Relaxed surfaces of TiW3N4 (Pm-3m)

Miller indices refer to the conventional cell with roughly a = 4.3 Å. A slab's termination, or an adsorbate's site, needn't be the most stable one. Unless it was free, the lattice is the bulk crystal's, which may come from another functional.

A (221) slab with Cl added as an adsorbate (1 Cl, 24 N, 6 Ti and 18 W atoms), relaxed in RPBE with the first 26 atoms held:
49
Lattice="6.1439 0 0 3.0719 9.2158 0 0 0 23.4288" pbc="T T F"
N 6.144 2.286 5.706
N 3.072 2.515 5.769
W 1.553 1.699 6.622
W 4.591 1.699 6.622
N 4.532 9.04 7.013
N 7.755 9.04 7.013
Ti 6.144 4.249 7.187
W 3.072 4.24 7.303
N 3.072 6.22 7.663
N 6.144 6.228 7.744
N 1.474 3.014 8.096
N 4.67 3.014 8.096
Ti 6.144 8.35 8.089
W 3.072 8.368 8.331
N 3.072 1.024 9.016
N 6.144 1.024 9.016
W 4.608 5.632 9.016
W 7.68 5.632 9.016
Ti 3.072 3.072 9.74
W 6.144 3.072 9.74
N 4.608 7.68 9.74
N 7.68 7.68 9.74
W 1.536 0.512 10.464
W 4.608 0.512 10.464
N 3.072 5.12 10.464
N 6.144 5.12 10.464
N 1.559 2.609 11.123
N 4.586 2.561 11.148
Ti 3.07 7.354 11.162
W 6.125 7.495 11.238
W 4.609 4.523 12.041
W 1.556 4.586 12.025
N 3.469 9.148 12.218
W 3.054 1.935 12.525
Ti 6.191 1.982 12.477
N 4.686 6.56 12.491
N 7.624 6.737 12.633
N 5.849 8.966 12.63
W 7.893 8.88 13.217
W 3.117 6.067 13.803
N 4.634 1.628 13.922
Ti 6.111 6.054 13.945
W 4.436 9.047 13.98
N 1.52 1.727 14.224
W 4.579 3.599 14.458
W 1.592 3.723 14.451
N 3.137 4.704 15.23
N 6.135 4.328 15.29
Cl 6.395 8.129 15.468

A (221) slab with Cl added as an adsorbate (1 Cl, 24 N, 6 Ti and 18 W atoms), relaxed in RPBE with the first 26 atoms held:
49
Lattice="6.1439 0 0 3.0719 9.2158 0 0 0 23.4288" pbc="T T F"
N 6.144 4.462 5.675
N 3.072 4.699 5.743
W 1.556 3.7 6.488
W 4.587 3.7 6.488
N 1.521 1.688 6.818
N 4.623 1.688 6.818
Ti 6.144 6.201 7.035
W 3.072 6.123 7.168
W 4.619 9.086 7.615
W 7.669 9.086 7.615
W 3.072 2.127 8.315
N 4.654 6.797 8.285
N 7.633 6.797 8.285
Ti 6.144 2.057 8.423
N 0 0 9.016
N 3.072 0 9.016
W 1.536 4.608 9.016
W 4.608 4.608 9.016
N 1.536 2.56 9.74
N 4.608 2.56 9.74
Ti 3.072 7.168 9.74
W 6.144 7.168 9.74
W 1.536 0.512 10.464
W 4.608 0.512 10.464
N 3.072 5.12 10.464
N 6.144 5.12 10.464
N 4.631 7.607 11.18
N 7.651 7.578 11.174
Ti 3.101 3.101 11.367
W 6.157 3.263 11.567
N 3.065 0.966 11.666
N 6.14 1.215 11.673
W 7.7 5.558 12.007
W 4.604 5.567 12.076
W 3.056 8.513 12.434
Ti 6.322 8.309 12.75
N 1.435 2.94 13.117
N 4.7 2.97 13.083
N 3.078 6.22 13.21
N 6.16 6.273 13.2
W 3.084 4.223 13.841
N 4.606 9.086 13.777
N 7.758 9.087 13.878
Ti 6.196 4.399 13.989
W 1.545 1.579 14.504
W 4.666 1.637 14.527
N 3.107 2.305 15.357
N 6.177 1.908 15.588
Cl 7.775 5.115 15.732

A (221) slab (24 N, 6 Ti and 18 W atoms), relaxed in RPBE with the first 26 atoms held:
48
Lattice="6.1439 0 0 3.0719 9.2158 0 0 0 23.4288" pbc="T T F"
N 6.144 4.462 5.675
N 3.072 4.699 5.743
W 1.556 3.7 6.488
W 4.587 3.7 6.488
N 1.521 1.688 6.818
N 4.623 1.688 6.818
Ti 6.144 6.201 7.035
W 3.072 6.123 7.168
W 4.619 9.086 7.615
W 7.669 9.086 7.615
W 3.072 2.127 8.315
N 4.654 6.797 8.285
N 7.633 6.797 8.285
Ti 6.144 2.057 8.423
N 0 0 9.016
N 3.072 0 9.016
W 1.536 4.608 9.016
W 4.608 4.608 9.016
N 1.536 2.56 9.74
N 4.608 2.56 9.74
Ti 3.072 7.168 9.74
W 6.144 7.168 9.74
W 1.536 0.512 10.464
W 4.608 0.512 10.464
N 3.072 5.12 10.464
N 6.144 5.12 10.464
N 4.629 7.62 11.177
N 7.625 7.603 11.198
Ti 3.081 3.126 11.344
W 6.15 3.269 11.53
N 3.072 0.942 11.662
N 6.143 1.218 11.662
W 4.624 5.605 12.052
W 7.682 5.6 12.054
W 3.07 8.536 12.451
Ti 6.327 8.38 12.852
N 1.494 2.942 13.01
N 4.672 2.944 13.021
N 3.08 6.198 13.268
N 6.145 6.267 13.255
W 3.088 4.224 13.762
N 4.597 9.171 13.79
Ti 6.154 4.294 13.929
N 7.825 9.163 13.906
W 1.576 1.709 14.5
W 4.623 1.741 14.541
N 3.088 2.551 15.362
N 6.181 2.263 15.467

A (211) slab (20 N, 5 Ti and 15 W atoms), relaxed in RPBE with the first 12 atoms held:
40
Lattice="6.1439 0 0 0 7.5247 0 0 0 23.6079" pbc="T T F"
N 1.536 1.254 10.917
N 4.608 1.254 10.917
W 1.536 5.016 10.917
W 4.608 5.016 10.917
W 0 0 11.804
Ti 3.072 0 11.804
N 0 3.762 11.804
N 3.072 3.762 11.804
W 1.536 2.508 12.691
W 4.608 2.508 12.691
N 1.536 6.271 12.691
N 4.608 6.271 12.691
N 4.668 6.034 7.455
N 0.147 1.168 8.27
W 4.731 0.146 8.364
N 3.069 1.098 8.508
Ti 3.166 4.994 8.55
W 6.14 5.053 8.699
N 4.66 3.612 9.034
N 1.563 3.737 9.012
W 1.48 7.399 9.332
Ti 0.143 2.506 9.876
W 3.137 2.598 9.868
N 5.642 6.68 9.884
N 3.093 6.26 10.115
N 3.143 1.368 13.524
Ti 6.087 5.057 13.571
W 3.103 5.335 13.757
N 5.896 0.589 13.982
W 1.729 0.098 14.333
N 4.463 3.837 14.337
N 1.624 3.853 14.342
W 0.037 2.523 14.959
Ti 3.239 2.528 15.283
N 3.483 6.688 15.38
W 5.358 7.499 15.803
W 1.343 5.218 15.893
W 4.622 5.018 15.998
N 4.664 1.692 16.323
N 6.066 6.04 17.007

A (211) slab with CO added as an adsorbate (1 C, 20 N, 1 O, 5 Ti and 15 W atoms), relaxed in RPBE with the first 27 atoms held:
42
Lattice="6.1439 0 0 0 7.5247 0 0 0 23.6079" pbc="T T F"
N 6.066 6.04 5.35
N 4.664 1.692 6.035
W 4.622 5.018 6.36
W 1.343 5.218 6.465
W 5.358 7.499 6.554
N 3.483 6.688 6.978
Ti 3.239 2.528 7.075
W 0.037 2.523 7.399
W 1.729 0.098 8.025
N 4.463 3.837 8.021
N 1.624 3.853 8.016
N 5.896 0.589 8.376
W 3.103 5.335 8.601
N 3.143 1.368 8.834
Ti 6.087 5.057 8.787
W 1.536 2.508 9.667
W 4.608 2.508 9.667
N 1.536 6.271 9.667
N 4.608 6.271 9.667
W 0 0 10.554
Ti 3.072 0 10.554
N 0 3.762 10.554
N 3.072 3.762 10.554
N 1.536 1.254 11.441
N 4.608 1.254 11.441
W 1.536 5.016 11.441
W 4.608 5.016 11.441
N 3.091 6.3 12.248
Ti 6.125 2.597 12.421
N 5.653 6.686 12.443
W 2.996 2.677 12.488
W 1.446 7.367 13.243
N 4.579 3.611 13.327
N 1.456 3.77 13.307
W 6.034 5.078 13.679
W 4.606 0.208 13.84
Ti 3.09 5.042 13.817
N 2.967 1.209 13.855
N 6.143 1.226 14.005
N 4.598 6.126 14.81
C 1.513 6.345 14.899
O 1.69 5.648 15.896

A (211) slab with CO added as an adsorbate (1 C, 20 N, 1 O, 5 Ti and 15 W atoms), relaxed in RPBE with the first 25 atoms held:
42
Lattice="6.1439 0 0 0 7.5247 0 0 0 23.6079" pbc="T T F"
N 4.668 6.034 6.205
N 0.147 1.168 7.02
W 4.731 0.146 7.114
N 3.069 1.098 7.258
Ti 3.166 4.994 7.3
W 6.14 5.053 7.449
N 4.66 3.612 7.784
N 1.563 3.737 7.762
W 1.48 7.399 8.082
Ti 0.143 2.506 8.626
W 3.137 2.598 8.618
N 5.642 6.68 8.634
N 3.093 6.26 8.865
N 1.536 1.254 9.667
N 4.608 1.254 9.667
W 1.536 5.016 9.667
W 4.608 5.016 9.667
W 0 0 10.554
Ti 3.072 0 10.554
N 0 3.762 10.554
N 3.072 3.762 10.554
W 1.536 2.508 11.441
W 4.608 2.508 11.441
N 1.536 6.271 11.441
N 4.608 6.271 11.441
Ti 6.121 5.038 12.219
N 3.16 1.375 12.279
W 3.103 5.325 12.519
N 5.941 0.596 12.701
W 1.776 0.093 13.072
N 1.618 3.865 13.101
N 4.497 3.873 13.144
W 0.036 2.527 13.709
Ti 3.266 2.524 14.041
N 3.527 6.721 14.088
W 5.395 7.478 14.52
W 1.325 5.224 14.678
W 4.516 4.999 14.853
N 4.686 1.648 15.031
N 6.127 6.127 15.752
C 4.023 4.147 16.621
O 3.738 3.658 17.64

A (211) slab (20 N, 5 Ti and 15 W atoms), relaxed in RPBE with the first 27 atoms held:
40
Lattice="6.1439 0 0 0 7.5247 0 0 0 23.6079" pbc="T T F"
N 6.066 6.04 5.35
N 4.664 1.692 6.035
W 4.622 5.018 6.36
W 1.343 5.218 6.465
W 5.358 7.499 6.554
N 3.483 6.688 6.978
Ti 3.239 2.528 7.075
W 0.037 2.523 7.399
W 1.729 0.098 8.025
N 4.463 3.837 8.021
N 1.624 3.853 8.016
N 5.896 0.589 8.376
W 3.103 5.335 8.601
N 3.143 1.368 8.834
Ti 6.087 5.057 8.787
W 1.536 2.508 9.667
W 4.608 2.508 9.667
N 1.536 6.271 9.667
N 4.608 6.271 9.667
W 0 0 10.554
Ti 3.072 0 10.554
N 0 3.762 10.554
N 3.072 3.762 10.554
N 1.536 1.254 11.441
N 4.608 1.254 11.441
W 1.536 5.016 11.441
W 4.608 5.016 11.441
N 3.093 6.263 12.246
Ti 0.147 2.516 12.485
W 3.119 2.602 12.492
N 5.64 6.684 12.472
W 1.479 7.404 13.027
N 4.656 3.611 13.316
N 1.559 3.747 13.359
W 6.137 5.06 13.658
Ti 3.166 4.994 13.809
N 3.062 1.101 13.853
W 4.727 0.152 13.99
N 0.143 1.173 14.086
N 4.664 6.04 14.899

A (221) slab (20 N, 5 Ti and 15 W atoms), relaxed in RPBE with the first 22 atoms held:
40
Lattice="6.1439 0 0 3.0719 9.2158 0 0 0 21.9806" pbc="T T F"
N 3.072 2.391 6.167
N 6.144 2.178 6.295
Ti 6.144 4.331 7.148
N 4.552 8.959 7.128
N 7.736 8.959 7.128
W 1.605 1.635 7.203
W 4.539 1.635 7.203
W 3.072 4.427 7.193
N 3.072 6.348 7.492
N 6.144 6.277 7.691
N 1.536 3.584 8.292
N 4.608 3.584 8.292
W 3.072 8.192 8.292
Ti 6.144 8.192 8.292
N 3.072 1.024 9.016
N 6.144 1.024 9.016
W 4.608 5.632 9.016
W 7.68 5.632 9.016
Ti 3.072 3.072 9.74
W 6.144 3.072 9.74
N 4.608 7.68 9.74
N 7.68 7.68 9.74
N 6.144 5.191 10.538
W 1.657 0.635 10.561
W 4.487 0.635 10.561
N 3.072 5.109 10.585
N 1.588 2.735 11.194
N 4.556 2.735 11.194
Ti 3.072 7.188 11.192
W 6.144 7.322 11.195
N 6.144 0.087 11.809
W 4.626 4.892 11.965
W 7.662 4.892 11.965
Ti 6.144 2.154 12.362
W 3.072 1.962 12.546
N 4.605 6.671 12.756
N 7.682 6.671 12.756
W 4.631 8.685 13.004
W 7.657 8.685 13.004
N 3.072 0.491 13.879

A (221) slab with C added as an adsorbate (1 C, 24 N, 6 Ti and 18 W atoms), relaxed in RPBE with the first 26 atoms held:
49
Lattice="6.1439 0 0 3.0719 9.2158 0 0 0 23.4288" pbc="T T F"
N 6.144 2.286 5.706
N 3.072 2.515 5.769
W 1.553 1.699 6.622
W 4.591 1.699 6.622
N 4.532 9.04 7.013
N 7.755 9.04 7.013
Ti 6.144 4.249 7.187
W 3.072 4.24 7.303
N 3.072 6.22 7.663
N 6.144 6.228 7.744
N 1.474 3.014 8.096
N 4.67 3.014 8.096
Ti 6.144 8.35 8.089
W 3.072 8.368 8.331
N 3.072 1.024 9.016
N 6.144 1.024 9.016
W 4.608 5.632 9.016
W 7.68 5.632 9.016
Ti 3.072 3.072 9.74
W 6.144 3.072 9.74
N 4.608 7.68 9.74
N 7.68 7.68 9.74
W 1.536 0.512 10.464
W 4.608 0.512 10.464
N 3.072 5.12 10.464
N 6.144 5.12 10.464
N 1.543 2.594 11.085
N 4.601 2.594 11.085
Ti 3.072 7.332 11.078
W 6.144 7.501 11.257
N 3.072 9.206 11.939
W 4.657 4.552 12.018
W 7.631 4.552 12.018
Ti 6.144 2.018 12.421
W 3.072 2.122 12.468
N 4.663 6.644 12.506
N 7.625 6.644 12.506
W 4.636 8.941 13.431
W 7.651 8.941 13.431
W 3.072 6.168 13.824
N 1.555 1.673 13.928
N 4.588 1.673 13.928
Ti 6.144 6.165 13.943
W 1.542 3.672 14.429
W 4.602 3.672 14.429
C 3.072 8.066 14.491
N 6.144 8.223 14.456
N 6.144 4.499 15.239
N 3.072 4.65 15.176

A (221) slab with C added as an adsorbate (1 C, 24 N, 6 Ti and 18 W atoms), relaxed in RPBE with the first 26 atoms held:
49
Lattice="6.1439 0 0 3.0719 9.2158 0 0 0 23.4288" pbc="T T F"
N 6.144 4.462 5.675
N 3.072 4.699 5.743
W 1.556 3.7 6.488
W 4.587 3.7 6.488
N 1.521 1.688 6.818
N 4.623 1.688 6.818
Ti 6.144 6.201 7.035
W 3.072 6.123 7.168
W 4.619 9.086 7.615
W 7.669 9.086 7.615
W 3.072 2.127 8.315
N 4.654 6.797 8.285
N 7.633 6.797 8.285
Ti 6.144 2.057 8.423
N 0 0 9.016
N 3.072 0 9.016
W 1.536 4.608 9.016
W 4.608 4.608 9.016
N 1.536 2.56 9.74
N 4.608 2.56 9.74
Ti 3.072 7.168 9.74
W 6.144 7.168 9.74
W 1.536 0.512 10.464
W 4.608 0.512 10.464
N 3.072 5.12 10.464
N 6.144 5.12 10.464
Ti 3.153 3.086 11.181
N 7.709 7.723 11.171
W 6.089 2.78 11.305
N 4.613 7.733 11.266
N 3.115 0.999 11.734
W 4.449 5.68 11.987
W 7.835 5.708 12.013
N 0.612 1.092 12.332
N 4.596 3.622 12.581
N 1.481 3.691 12.57
W 3.098 7.856 12.868
Ti 6.203 7.927 12.866
W 4.662 1.439 13.166
N 6.111 6.036 13.248
N 3.137 6.016 13.639
N 7.732 8.74 13.783
Ti 6.139 4.096 13.97
W 2.696 4.08 14.145
N 4.598 8.52 14.092
W 1.392 1.183 14.186
N 3.058 2.07 14.431
N 5.947 2.044 14.693
C 7.515 4.383 15.356

A (221) slab (24 N, 6 Ti and 18 W atoms), relaxed in RPBE with the first 26 atoms held:
48
Lattice="6.1439 0 0 3.0719 9.2158 0 0 0 23.4288" pbc="T T F"
N 6.144 4.462 5.675
N 3.072 4.699 5.743
W 1.556 3.7 6.488
W 4.587 3.7 6.488
N 1.521 1.688 6.818
N 4.623 1.688 6.818
Ti 6.144 6.201 7.035
W 3.072 6.123 7.168
W 4.619 9.086 7.615
W 7.669 9.086 7.615
W 3.072 2.127 8.315
N 4.654 6.797 8.285
N 7.633 6.797 8.285
Ti 6.144 2.057 8.423
N 0 0 9.016
N 3.072 0 9.016
W 1.536 4.608 9.016
W 4.608 4.608 9.016
N 1.536 2.56 9.74
N 4.608 2.56 9.74
Ti 3.072 7.168 9.74
W 6.144 7.168 9.74
W 1.536 0.512 10.464
W 4.608 0.512 10.464
N 3.072 5.12 10.464
N 6.144 5.12 10.464
W 6.155 2.688 11.249
Ti 3.117 3.075 11.186
N 7.718 7.725 11.19
N 4.59 7.649 11.291
N 3.097 0.978 11.742
W 7.746 5.688 12.002
W 4.408 5.593 12.062
N 0.561 1.024 12.377
N 1.465 3.631 12.453
N 4.721 3.556 12.55
W 3.062 7.825 12.943
Ti 6.149 7.857 12.856
W 4.621 1.394 13.19
N 6.091 5.978 13.358
W 2.956 3.988 13.722
N 2.992 6 13.72
Ti 6.18 4.014 13.826
N 7.705 8.722 13.82
N 4.56 8.489 14.135
W 1.394 1.171 14.221
N 3.048 2.077 14.471
N 6.017 2.121 14.739

A (221) slab with O added as an adsorbate (24 N, 1 O, 6 Ti and 18 W atoms), relaxed in RPBE with the first 26 atoms held:
49
Lattice="6.1439 0 0 3.0719 9.2158 0 0 0 23.4288" pbc="T T F"
N 6.144 2.286 5.706
N 3.072 2.515 5.769
W 1.553 1.699 6.622
W 4.591 1.699 6.622
N 4.532 9.04 7.013
N 7.755 9.04 7.013
Ti 6.144 4.249 7.187
W 3.072 4.24 7.303
N 3.072 6.22 7.663
N 6.144 6.228 7.744
N 1.474 3.014 8.096
N 4.67 3.014 8.096
Ti 6.144 8.35 8.089
W 3.072 8.368 8.331
N 3.072 1.024 9.016
N 6.144 1.024 9.016
W 4.608 5.632 9.016
W 7.68 5.632 9.016
Ti 3.072 3.072 9.74
W 6.144 3.072 9.74
N 4.608 7.68 9.74
N 7.68 7.68 9.74
W 1.536 0.512 10.464
W 4.608 0.512 10.464
N 3.072 5.12 10.464
N 6.144 5.12 10.464
N 1.555 2.624 11.154
N 4.589 2.624 11.155
Ti 3.072 7.386 11.181
W 6.143 7.608 11.162
N 6.144 0.152 11.997
N 3.072 0.273 12.022
W 4.611 4.633 12.074
W 7.677 4.634 12.074
Ti 6.144 2.175 12.563
N 4.679 6.803 12.572
N 7.61 6.803 12.572
W 3.072 2.334 12.732
W 4.378 8.827 13.545
W 7.91 8.825 13.544
W 3.073 6.195 13.811
N 1.532 1.704 13.992
N 4.613 1.703 13.991
Ti 6.144 6.288 14.017
W 1.559 3.735 14.532
W 4.585 3.734 14.532
O 6.144 8.262 14.545
N 3.072 4.817 15.247
N 6.144 4.629 15.277

A (221) slab (24 N, 6 Ti and 18 W atoms), relaxed in RPBE with the first 26 atoms held:
48
Lattice="6.1439 0 0 3.0719 9.2158 0 0 0 23.4288" pbc="T T F"
N 6.144 2.286 5.706
N 3.072 2.515 5.769
W 1.553 1.699 6.622
W 4.591 1.699 6.622
N 4.532 9.04 7.013
N 7.755 9.04 7.013
Ti 6.144 4.249 7.187
W 3.072 4.24 7.303
N 3.072 6.22 7.663
N 6.144 6.228 7.744
N 1.474 3.014 8.096
N 4.67 3.014 8.096
Ti 6.144 8.35 8.089
W 3.072 8.368 8.331
N 3.072 1.024 9.016
N 6.144 1.024 9.016
W 4.608 5.632 9.016
W 7.68 5.632 9.016
Ti 3.072 3.072 9.74
W 6.144 3.072 9.74
N 4.608 7.68 9.74
N 7.68 7.68 9.74
W 1.536 0.512 10.464
W 4.608 0.512 10.464
N 3.072 5.12 10.464
N 6.144 5.12 10.464
N 1.555 2.618 11.154
N 4.588 2.618 11.155
Ti 3.072 7.128 11.206
W 6.143 7.598 11.171
N 6.144 0.025 11.94
N 3.072 0.251 12.054
W 4.614 4.623 12.057
W 7.674 4.623 12.057
Ti 6.144 2.09 12.502
N 4.688 6.787 12.598
N 7.601 6.787 12.598
W 3.072 2.328 12.727
W 4.377 8.887 13.487
W 7.91 8.885 13.486
W 3.073 6.21 13.819
Ti 6.144 6.224 13.934
N 1.543 1.649 14.032
N 4.602 1.648 14.031
W 1.566 3.687 14.529
W 4.578 3.687 14.529
N 6.144 4.572 15.248
N 3.072 4.749 15.245

A (221) slab with N added as an adsorbate (21 N, 5 Ti and 15 W atoms), relaxed in RPBE with the first 22 atoms held:
41
Lattice="6.1439 0 0 3.0719 9.2158 0 0 0 21.9806" pbc="T T F"
N 3.072 2.391 6.167
N 6.144 2.178 6.295
Ti 6.144 4.331 7.148
N 4.552 8.959 7.128
N 7.736 8.959 7.128
W 1.605 1.635 7.203
W 4.539 1.635 7.203
W 3.072 4.427 7.193
N 3.072 6.348 7.492
N 6.144 6.277 7.691
N 1.536 3.584 8.292
N 4.608 3.584 8.292
W 3.072 8.192 8.292
Ti 6.144 8.192 8.292
N 3.072 1.024 9.016
N 6.144 1.024 9.016
W 4.608 5.632 9.016
W 7.68 5.632 9.016
Ti 3.072 3.072 9.74
W 6.144 3.072 9.74
N 4.608 7.68 9.74
N 7.68 7.68 9.74
W 1.661 0.666 10.559
W 4.484 0.668 10.56
N 3.072 5.112 10.555
N 6.143 5.16 10.585
N 1.56 2.759 11.174
N 4.584 2.759 11.176
Ti 3.072 7.207 11.22
W 6.145 7.358 11.18
N 6.143 0.094 11.781
W 4.488 4.979 12.086
W 7.799 4.98 12.085
Ti 6.145 2.147 12.341
W 3.07 2.001 12.593
N 4.628 6.779 12.788
N 7.661 6.78 12.788
W 4.632 8.77 13.017
W 7.654 8.771 13.016
N 3.071 4.029 13.171
N 3.071 0.519 13.927

A (221) slab with N added as an adsorbate (21 N, 5 Ti and 15 W atoms), relaxed in RPBE with the first 22 atoms held:
41
Lattice="6.1439 0 0 3.0719 9.2158 0 0 0 21.9806" pbc="T T F"
N 3.072 2.391 6.167
N 6.144 2.178 6.295
Ti 6.144 4.331 7.148
N 4.552 8.959 7.128
N 7.736 8.959 7.128
W 1.605 1.635 7.203
W 4.539 1.635 7.203
W 3.072 4.427 7.193
N 3.072 6.348 7.492
N 6.144 6.277 7.691
N 1.536 3.584 8.292
N 4.608 3.584 8.292
W 3.072 8.192 8.292
Ti 6.144 8.192 8.292
N 3.072 1.024 9.016
N 6.144 1.024 9.016
W 4.608 5.632 9.016
W 7.68 5.632 9.016
Ti 3.072 3.072 9.74
W 6.144 3.072 9.74
N 4.608 7.68 9.74
N 7.68 7.68 9.74
W 1.656 0.662 10.541
W 4.488 0.663 10.541
N 6.143 5.048 10.498
N 3.071 5.126 10.666
N 1.549 2.753 11.202
N 4.594 2.752 11.202
Ti 3.072 7.273 11.203
W 6.144 7.346 11.173
N 6.144 0.131 11.761
W 4.721 5.067 12.077
W 7.565 5.066 12.078
W 3.071 1.981 12.48
Ti 6.144 2.284 12.487
N 4.563 6.841 12.791
N 7.724 6.841 12.79
W 4.609 8.813 13.022
W 7.679 8.813 13.022
N 6.143 4.117 13.177
N 3.072 0.598 13.884

A (221) slab with S added as an adsorbate (24 N, 1 S, 6 Ti and 18 W atoms), relaxed in RPBE with the first 26 atoms held:
49
Lattice="6.1439 0 0 3.0719 9.2158 0 0 0 23.4288" pbc="T T F"
N 6.144 2.286 5.706
N 3.072 2.515 5.769
W 1.553 1.699 6.622
W 4.591 1.699 6.622
N 4.532 9.04 7.013
N 7.755 9.04 7.013
Ti 6.144 4.249 7.187
W 3.072 4.24 7.303
N 3.072 6.22 7.663
N 6.144 6.228 7.744
N 1.474 3.014 8.096
N 4.67 3.014 8.096
Ti 6.144 8.35 8.089
W 3.072 8.368 8.331
N 3.072 1.024 9.016
N 6.144 1.024 9.016
W 4.608 5.632 9.016
W 7.68 5.632 9.016
Ti 3.072 3.072 9.74
W 6.144 3.072 9.74
N 4.608 7.68 9.74
N 7.68 7.68 9.74
W 1.536 0.512 10.464
W 4.608 0.512 10.464
N 3.072 5.12 10.464
N 6.144 5.12 10.464
W 6.143 7.528 11.13
N 1.565 2.596 11.162
N 4.579 2.597 11.162
Ti 3.072 7.496 11.179
W 1.566 4.673 12.046
W 4.578 4.674 12.045
N 6.145 0.121 12.155
N 6.145 9.209 12.213
N 4.684 6.758 12.525
N 7.605 6.757 12.523
W 3.072 2.206 12.634
Ti 6.143 2.2 12.573
W 1.588 0.039 13.64
W 4.556 0.038 13.64
W 3.073 6.236 13.815
Ti 6.144 6.217 13.958
N 1.487 1.869 14.212
N 4.657 1.869 14.212
W 1.58 3.848 14.514
W 4.565 3.848 14.514
N 3.073 4.947 15.248
N 6.144 4.529 15.34
S 6.144 8.309 15.342

A (221) slab with S added as an adsorbate (24 N, 1 S, 6 Ti and 18 W atoms), relaxed in RPBE with the first 26 atoms held:
49
Lattice="6.1439 0 0 3.0719 9.2158 0 0 0 23.4288" pbc="T T F"
N 6.144 2.286 5.706
N 3.072 2.515 5.769
W 1.553 1.699 6.622
W 4.591 1.699 6.622
N 4.532 9.04 7.013
N 7.755 9.04 7.013
Ti 6.144 4.249 7.187
W 3.072 4.24 7.303
N 3.072 6.22 7.663
N 6.144 6.228 7.744
N 1.474 3.014 8.096
N 4.67 3.014 8.096
Ti 6.144 8.35 8.089
W 3.072 8.368 8.331
N 3.072 1.024 9.016
N 6.144 1.024 9.016
W 4.608 5.632 9.016
W 7.68 5.632 9.016
Ti 3.072 3.072 9.74
W 6.144 3.072 9.74
N 4.608 7.68 9.74
N 7.68 7.68 9.74
W 1.536 0.512 10.464
W 4.608 0.512 10.464
N 3.072 5.12 10.464
N 6.144 5.12 10.464
N 1.542 2.623 11.098
N 4.601 2.622 11.097
Ti 3.071 7.265 11.08
W 6.144 7.494 11.233
W 1.548 4.571 12.038
W 4.597 4.57 12.038
N 3.072 9.144 11.998
W 3.072 1.973 12.415
Ti 6.144 1.989 12.408
N 4.681 6.68 12.554
N 7.607 6.68 12.555
W 4.801 8.917 13.283
W 7.486 8.917 13.283
N 1.572 1.636 13.884
N 4.573 1.636 13.884
W 3.072 5.967 13.858
Ti 6.144 6.186 13.994
W 1.55 3.595 14.428
W 4.594 3.595 14.428
N 6.144 8.105 14.531
S 3.072 8.155 14.965
N 3.072 4.574 15.218
N 6.144 4.3 15.28

A (221) slab with O added as an adsorbate (24 N, 1 O, 6 Ti and 18 W atoms), relaxed in RPBE with the first 26 atoms held:
49
Lattice="6.1439 0 0 3.0719 9.2158 0 0 0 23.4288" pbc="T T F"
N 6.144 4.462 5.675
N 3.072 4.699 5.743
W 1.556 3.7 6.488
W 4.587 3.7 6.488
N 1.521 1.688 6.818
N 4.623 1.688 6.818
Ti 6.144 6.201 7.035
W 3.072 6.123 7.168
W 4.619 9.086 7.615
W 7.669 9.086 7.615
W 3.072 2.127 8.315
N 4.654 6.797 8.285
N 7.633 6.797 8.285
Ti 6.144 2.057 8.423
N 0 0 9.016
N 3.072 0 9.016
W 1.536 4.608 9.016
W 4.608 4.608 9.016
N 1.536 2.56 9.74
N 4.608 2.56 9.74
Ti 3.072 7.168 9.74
W 6.144 7.168 9.74
W 1.536 0.512 10.464
W 4.608 0.512 10.464
N 3.072 5.12 10.464
N 6.144 5.12 10.464
Ti 3.104 3.096 11.192
N 4.608 7.696 11.162
N 7.651 7.659 11.24
W 6.179 2.741 11.32
N 3.043 0.973 11.733
W 4.515 5.689 12.007
W 7.893 5.65 12.055
N 5.556 1.053 12.383
N 4.684 3.639 12.507
N 1.519 3.625 12.552
Ti 6.144 7.945 12.836
W 3.04 7.973 12.858
W 1.529 1.416 13.177
N 6.202 6.051 13.261
N 3.117 6.184 13.657
N 4.57 8.762 13.81
W 3.238 4.172 13.862
Ti 6.009 4.125 13.982
N 7.691 8.517 14.115
W 4.772 1.188 14.241
N 3.146 2.113 14.368
N 6.326 2.145 14.678
O 4.596 4.418 15.205
